Relaxed crystal structures

Lu2Te4O11 (C2/c), relaxed in r2SCAN:
{"group": "C2/c", "cell": {"a": 12.286, "b": 5.072, "c": 16.015, "beta": 105.7}, "sites": [["Lu", "8f", 0.119, 0.2495, 0.0362], ["Te", "8f", 0.1219, 0.219, 0.6974], ["Te", "8f", 0.1275, 0.219, 0.375], ["O", "4e", 0, 0.6515, 0.25], ["O", "8f", 0.0237, 0.0765, 0.5938], ["O", "8f", 0.0698, 0.3953, 0.4563], ["O", "8f", 0.1467, 0.4417, 0.1653], ["O", "8f", 0.2077, 0.0478, 0.9477], ["O", "8f", 0.2462, 0.0619, 0.6256]]}

Ag2V4O11 (C2/m), relaxed in r2SCAN:
{"group": "C2/m", "cell": {"a": 15.271, "b": 3.542, "c": 9.449, "beta": 127.24}, "sites": [["Ag", "4i", 0.1172, 0, 0.7261], ["V", "4i", 0.1461, 0, 0.15], ["V", "4i", 0.3663, 0, 0.5776], ["O", "2a", 0, 0, 0], ["O", "4i", 0.1652, 0, 0.4092], ["O", "4i", 0.1782, 0, 0.0172], ["O", "4i", 0.3187, 0, 0.3584], ["O", "4i", 0.3465, 0, 0.7819], ["O", "4i", 0.5005, 0, 0.3119]]}

Ag2Te4O11 (P-1), relaxed in r2SCAN:
{"group": "P-1", "cell": {"a": 7.303, "b": 7.401, "c": 9.671, "alpha": 95.39, "beta": 93.33, "gamma": 119.51}, "sites": [["Ag", "2i", 0.0106, 0.3239, 0.1489], ["Ag", "2i", 0.2302, 0.2207, 0.4883], ["Te", "2i", -0.0041, 0.181, 0.8285], ["Te", "2i", 0.2247, 0.7145, 0.4985], ["Te", "2i", 0.4862, 0.6876, 0.8102], ["Te", "2i", 0.4892, 0.1921, 0.8135], ["O", "2i", 0.0592, 0.8013, 0.3625], ["O", "2i", 0.079, 0.4402, 0.3991], ["O", "2i", 0.2048, 0.1067, 0.7412], ["O", "2i", 0.2151, 0.5031, 0.8612], ["O", "2i", 0.2324, 0.1339, 0.235], ["O", "2i", 0.2297, 0.7325, 0.123], ["O", "2i", 0.3866, 0.8908, 0.7995], ["O", "2i", 0.3923, 0.1825, 0.9971], ["O", "2i", 0.3938, 0.5932, 0.6152], ["O", "2i", 0.4109, 0.5079, 0.1687], ["O", "2i", 0.4656, 0.8118, 0.3811]]}

Bi2Ti4O11 (C2/m), relaxed in r2SCAN:
{"group": "C2/m", "cell": {"a": 14.724, "b": 3.777, "c": 10.165, "beta": 132.8}, "sites": [["Bi", "4i", 0.3897, 0, 0.1401], ["Ti", "4i", 0.1191, 0, 0.5331], ["Ti", "4i", 0.1618, 0, 0.2184], ["O", "2a", 0, 0, 0], ["O", "4i", 0.0633, 0, 0.6684], ["O", "4i", 0.1254, 0, 0.3551], ["O", "4i", 0.2094, 0, 0.0501], ["O", "4i", 0.2995, 0, 0.7601], ["O", "4i", 0.3547, 0, 0.4291]]}

Bi2Ti4O11 (C2/c), relaxed in r2SCAN:
{"group": "C2/c", "cell": {"a": 14.673, "b": 3.804, "c": 15, "beta": 93.01}, "sites": [["Bi", "8f", 0.3212, 0.172, 0.1803], ["Ti", "8f", 0.8535, 0.2401, 0.9829], ["Ti", "8f", 0.0522, 0.2492, 0.1403], ["O", "4e", 0, 0.2717, 0.25], ["O", "8f", 0.7308, 0.2334, 0.9171], ["O", "8f", 0.946, 0.2503, 0.0746], ["O", "8f", 0.184, 0.2411, 0.2228], ["O", "8f", 0.9214, 0.2482, 0.8715], ["O", "8f", 0.1376, 0.2531, 0.0345]]}
